Relaxed point defects in TaZr4N5 (I4/mmm)

Each is one defect in a periodic cell, named by the atoms that it adds and removes. Nearby atoms may have rearranged, and its site needn't be the most stable one. Unless it was free, the lattice is the bulk crystal's, which may come from another functional.

One N vacancy (N44Ta9Zr36), relaxed in r2SCAN:
89
Lattice="9.64 0 0 -4.82 -4.82 11.3764 0 -19.2801 22.7527" pbc="T T T"
Ta 0 0 0
Ta 3.09 0 0
Ta 6.55 0 0
Zr 1.595 -1.595 2.231
Zr 4.82 -1.623 2.213
Zr 8.045 -1.595 2.231
Zr 0 -3.232 4.564
Zr 3.215 -3.215 4.558
Zr 6.425 -3.215 4.558
Zr 1.588 -4.82 6.813
Zr 4.82 -4.82 6.837
Zr 8.052 -4.82 6.813
N 0 -3.201 6.862
N 3.213 -3.213 6.852
N 6.427 -3.213 6.852
Zr 3.225 -6.415 9.145
Zr 6.415 -6.415 9.145
N -1.598 -4.82 9.146
N 1.598 -4.82 9.146
N 4.82 -4.82 9.143
Zr 0 -6.443 9.163
N 3.301 -9.64 11.376
N 6.339 -9.64 11.376
Ta -1.478 -8.162 11.376
Ta 1.478 -8.162 11.376
Ta 4.82 -7.91 11.376
N -3.166 -6.474 11.376
N 3.166 -6.474 11.376
N 0 -6.339 11.376
Zr 0 -9.64 13.537
N 1.623 -11.263 13.615
N 8.018 -11.263 13.615
N 4.82 -11.238 13.606
Zr 3.197 -9.64 13.59
Zr 6.443 -9.64 13.59
N -1.623 -8.018 13.615
N 1.623 -8.018 13.615
N 4.82 -8.042 13.606
N 3.213 -12.853 15.9
N 6.427 -12.853 15.9
N 0 -12.841 15.891
Zr -1.605 -11.245 15.934
Zr 1.605 -11.245 15.934
Zr 4.82 -11.228 15.94
N -3.201 -9.64 15.891
N 0 -9.64 15.889
N 3.201 -9.64 15.891
N 1.619 -14.46 18.239
N 4.82 -14.46 18.24
N 8.021 -14.46 18.239
Zr 0 -12.872 18.189
Zr 3.215 -12.855 18.195
Zr 6.425 -12.855 18.195
N 4.82 -11.26 18.239
N -1.607 -11.247 18.229
N 1.607 -11.247 18.229
N 0 -16.058 20.523
N 3.198 -16.083 20.514
N 6.443 -16.083 20.514
Zr -1.623 -14.46 20.539
Zr 1.623 -14.46 20.539
N 0 -12.862 20.523
N -3.198 -12.838 20.514
N 3.198 -12.838 20.514
Zr 4.82 -14.46 20.592
N 4.82 -17.761 22.753
N -1.654 -17.626 22.753
N 1.654 -17.626 22.753
Ta 0 -16.19 22.753
Ta -3.342 -15.938 22.753
Ta 3.342 -15.938 22.753
N 0 -19.28 24.986
N 3.222 -19.28 24.983
N 6.418 -19.28 24.983
Zr -1.595 -17.685 24.984
Zr 1.595 -17.685 24.984
Zr 4.82 -17.657 24.966
N -1.607 -20.887 27.277
N 1.607 -20.887 27.277
N 4.82 -20.9 27.267
Zr -3.232 -19.28 27.316
Zr 0 -19.28 27.292
Zr 3.232 -19.28 27.316
Zr -1.605 -20.885 29.572
Zr 1.605 -20.885 29.572
Zr 4.82 -20.868 29.566
Zr -3.225 -22.505 31.898
Zr 0 -22.477 31.916
Zr 3.225 -22.505 31.898
